Relaxed structures from a DFT study of Fe on Ir's site at the 1/2⟨110⟩ edge dislocation in Ir (Fm-3m)

They can include metastable forms and reference structures, such as a clean host or a free molecule. Learned potentials proposed many of the starting structures, and made any amorphous part.

The defect in the perfect supercell (FeIr287, net moment 2.2 μB), relaxed in PBEsol with the first 48 atoms held:
288
Lattice="21.6691 0 0 10.8345 19.9043 0 0 0 9.383" pbc="T T T"
Ir 5.417 6.635 0
Ir 8.126 6.635 0
Ir 10.835 6.635 0
Ir 13.543 6.635 0
Ir 9.48 2.212 0.782
Ir 17.606 8.846 0.782
Ir 20.315 8.846 0.782
Ir 23.023 8.846 0.782
Ir 20.315 15.481 0.782
Ir 8.126 4.423 1.564
Ir 10.835 4.423 1.564
Ir 18.96 11.058 1.564
Ir 21.669 11.058 1.564
Ir 9.48 0 2.346
Ir 6.772 6.635 2.346
Ir 9.48 6.635 2.346
Ir 12.189 6.635 2.346
Ir 20.315 13.27 2.346
Ir 16.252 8.846 3.128
Ir 18.96 8.846 3.128
Ir 21.669 8.846 3.128
Ir 24.378 8.846 3.128
Ir 9.48 4.423 3.91
Ir 20.315 11.058 3.91
Ir 5.417 6.635 4.692
Ir 8.126 6.635 4.692
Ir 10.835 6.635 4.692
Ir 13.543 6.635 4.692
Ir 9.48 2.212 5.473
Ir 17.606 8.846 5.473
Ir 20.315 8.846 5.473
Ir 23.023 8.846 5.473
Ir 20.315 15.481 5.473
Ir 8.126 4.423 6.255
Ir 10.835 4.423 6.255
Ir 18.96 11.058 6.255
Ir 21.669 11.058 6.255
Ir 9.48 0 7.037
Ir 6.772 6.635 7.037
Ir 9.48 6.635 7.037
Ir 12.189 6.635 7.037
Ir 20.315 13.27 7.037
Ir 16.252 8.846 7.819
Ir 18.96 8.846 7.819
Ir 21.669 8.846 7.819
Ir 24.378 8.846 7.819
Ir 9.48 4.423 8.601
Ir 20.315 11.058 8.601
Ir 5.416 0 0
Ir 8.125 0 0
Ir 10.835 -0.001 0
Ir 13.544 0.001 0
Ir 16.252 6.634 0.001
Ir 18.961 6.634 0.001
Ir 21.669 6.634 0.001
Ir 24.377 6.634 0.001
Ir 8.128 13.273 -0.001
Ir 16.251 13.27 0
Ir 18.96 13.27 0
Ir 21.669 13.27 0
Ir 24.379 13.27 0
Ir 13.538 19.901 0.001
Ir 27.091 19.902 0.001
Ir 1.353 2.21 0.781
Ir 4.063 2.211 0.782
Ir 6.771 2.211 0.782
Ir 12.189 2.211 0.782
Ir 14.898 2.211 0.782
Ir 17.607 2.21 0.781
Ir 20.315 2.207 0.78
Ir 6.772 8.846 0.782
Ir 9.48 8.847 0.781
Ir 12.189 8.847 0.782
Ir 14.897 8.846 0.782
Ir 25.732 8.846 0.782
Ir 9.48 15.501 0.77
Ir 12.182 15.486 0.778
Ir 14.894 15.483 0.781
Ir 17.605 15.481 0.782
Ir 23.024 15.481 0.782
Ir 25.736 15.483 0.781
Ir 28.448 15.486 0.779
Ir 10.822 17.693 1.544
Ir 29.807 17.693 1.545
Ir 2.706 4.418 1.563
Ir 5.417 4.423 1.564
Ir 13.544 4.423 1.564
Ir 16.255 4.418 1.563
Ir 18.961 4.422 1.565
Ir 21.668 4.422 1.565
Ir 8.126 11.059 1.563
Ir 10.835 11.059 1.563
Ir 13.542 11.059 1.563
Ir 16.251 11.058 1.564
Ir 24.378 11.058 1.564
Ir 27.087 11.059 1.563
Ir 13.536 17.694 1.566
Ir 16.25 17.693 1.565
Ir 18.96 17.693 1.564
Ir 21.669 17.693 1.564
Ir 24.379 17.693 1.565
Ir 27.093 17.694 1.566
Ir 4.06 -0.001 2.345
Ir 6.771 0 2.346
Ir 12.189 0 2.346
Ir 14.9 -0.001 2.345
Ir 17.608 -0.002 2.343
Ir 4.062 6.633 2.346
Ir 14.898 6.633 2.346
Ir 17.606 6.634 2.346
Ir 20.315 6.633 2.348
Ir 23.023 6.633 2.346
Ir 9.48 13.272 2.345
Ir 12.187 13.273 2.345
Ir 14.897 13.271 2.345
Ir 17.606 13.27 2.345
Ir 23.024 13.27 2.345
Ir 25.733 13.27 2.345
Ir 28.443 13.272 2.345
Ir 12.187 19.902 2.343
Ir 31.149 19.898 2.342
Ir 2.708 2.21 3.129
Ir 5.417 2.211 3.128
Ir 8.126 2.212 3.128
Ir 10.835 2.212 3.128
Ir 13.543 2.211 3.128
Ir 16.252 2.21 3.129
Ir 18.961 2.209 3.125
Ir 21.669 2.209 3.125
Ir 5.418 8.848 3.128
Ir 8.126 8.847 3.127
Ir 10.834 8.847 3.127
Ir 13.543 8.847 3.128
Ir 10.832 15.485 3.128
Ir 13.54 15.482 3.126
Ir 16.251 15.481 3.127
Ir 18.96 15.481 3.127
Ir 21.669 15.481 3.127
Ir 24.379 15.481 3.127
Ir 27.089 15.482 3.126
Ir 29.798 15.485 3.128
Ir 4.062 4.422 3.91
Ir 6.771 4.423 3.91
Ir 12.189 4.423 3.91
Ir 14.898 4.422 3.91
Ir 17.607 4.422 3.91
Ir 20.315 4.417 3.913
Ir 23.023 4.422 3.91
Ir 6.772 11.059 3.909
Ir 9.48 11.063 3.906
Ir 12.188 11.059 3.909
Ir 14.897 11.059 3.909
Ir 17.606 11.058 3.909
Ir 23.024 11.058 3.909
Ir 25.733 11.059 3.909
Ir 12.187 17.693 3.911
Ir 14.897 17.693 3.91
Ir 17.606 17.693 3.909
Ir 20.315 17.693 3.91
Ir 23.024 17.692 3.91
Ir 25.732 17.692 3.909
Ir 28.443 17.693 3.909
Ir 31.149 17.693 3.91
Ir 2.706 -0.002 4.693
Ir 5.416 0 4.692
Ir 8.126 0 4.692
Ir 10.835 0 4.692
Ir 13.544 0 4.692
Ir 16.255 -0.001 4.693
Ir 16.252 6.634 4.692
Ir 18.961 6.634 4.692
Ir 21.669 6.633 4.692
Ir 24.377 6.633 4.692
Ir 8.126 13.272 4.694
Ir 10.834 13.272 4.694
Ir 13.543 13.271 4.69
Ir 16.252 13.27 4.691
Ir 18.96 13.27 4.691
Ir 21.669 13.27 4.691
Ir 24.378 13.27 4.691
Ir 27.087 13.271 4.69
Ir 10.832 19.9 4.691
Ir 29.798 19.9 4.692
Ir 1.352 2.208 5.475
Ir 4.062 2.211 5.474
Ir 6.771 2.211 5.474
Ir 12.189 2.211 5.474
Ir 14.898 2.21 5.474
Ir 17.608 2.208 5.474
Ir 20.315 2.209 5.474
Ir 6.772 8.848 5.473
Ir 9.48 8.848 5.472
Ir 12.189 8.848 5.473
Ir 14.897 8.848 5.473
Ir 25.733 8.848 5.473
Ir 9.481 15.487 5.478
Ir 12.187 15.483 5.476
Ir 14.895 15.482 5.474
Ir 17.606 15.481 5.473
Ir 23.024 15.481 5.473
Ir 25.735 15.482 5.474
Ir 28.443 15.483 5.476
Ir 2.708 4.422 6.256
Ir 5.417 4.423 6.255
Ir 13.544 4.423 6.255
Ir 16.253 4.422 6.256
Ir 18.96 4.422 6.256
Ir 21.669 4.423 6.256
Ir 8.127 11.059 6.255
Ir 10.834 11.059 6.255
Ir 13.541 11.063 6.256
Ir 16.251 11.058 6.256
Ir 24.378 11.058 6.255
Ir 27.089 11.063 6.256
Ir 10.823 17.693 6.274
Ir 13.537 17.692 6.253
Ir 16.251 17.693 6.254
Ir 18.96 17.692 6.255
Ir 21.67 17.693 6.255
Ir 24.379 17.693 6.254
Ir 27.094 17.691 6.254
Ir 29.807 17.692 6.276
Ir 4.059 -0.002 7.039
Ir 6.771 0 7.037
Ir 12.19 0 7.037
Ir 4.063 6.635 7.037
Ir 14.898 6.635 7.037
Ir 17.606 6.634 7.037
Ir 20.315 6.634 7.038
Ir 23.023 6.635 7.038
Ir 9.48 13.274 7.039
Ir 12.188 13.271 7.038
Ir 14.897 13.27 7.037
Ir 17.606 13.27 7.037
Ir 23.024 13.27 7.037
Ir 25.732 13.27 7.037
Ir 28.442 13.271 7.038
Ir 12.182 19.899 7.041
Ir 25.736 19.902 7.039
Ir 28.448 19.899 7.041
Ir 31.149 19.885 7.05
Ir 2.706 2.209 7.82
Ir 5.416 2.211 7.819
Ir 8.126 2.211 7.819
Ir 10.834 2.211 7.819
Ir 13.544 2.211 7.819
Ir 16.255 2.209 7.82
Ir 18.963 2.207 7.82
Ir 21.667 2.208 7.82
Ir 5.418 8.847 7.819
Ir 8.126 8.847 7.818
Ir 10.834 8.847 7.819
Ir 13.543 8.847 7.819
Ir 10.823 15.5 7.825
Ir 13.539 15.484 7.818
Ir 16.251 15.481 7.819
Ir 18.96 15.482 7.819
Ir 21.67 15.482 7.819
Ir 24.379 15.481 7.819
Ir 27.091 15.484 7.818
Ir 29.806 15.498 7.825
Ir 4.063 4.422 8.601
Ir 6.771 4.423 8.601
Ir 12.189 4.423 8.601
Ir 14.898 4.423 8.601
Ir 17.607 4.423 8.601
Ir 20.315 4.419 8.602
Ir 23.023 4.423 8.601
Ir 6.772 11.058 8.601
Ir 9.48 11.062 8.601
Ir 12.188 11.058 8.601
Ir 14.897 11.059 8.601
Ir 17.606 11.058 8.601
Ir 23.024 11.058 8.601
Ir 25.732 11.059 8.601
Ir 12.165 17.693 8.601
Ir 14.893 17.693 8.6
Ir 17.599 17.693 8.601
Ir 20.315 17.693 8.601
Ir 23.03 17.693 8.601
Ir 25.736 17.693 8.602
Ir 28.465 17.693 8.601
Fe 31.149 17.692 8.601
Ir 10.832 13.274 9.382
Ir 13.54 13.272 9.382
Ir 27.089 13.272 9.382
Ir 10.823 19.887 9.377
Ir 29.807 19.885 9.377
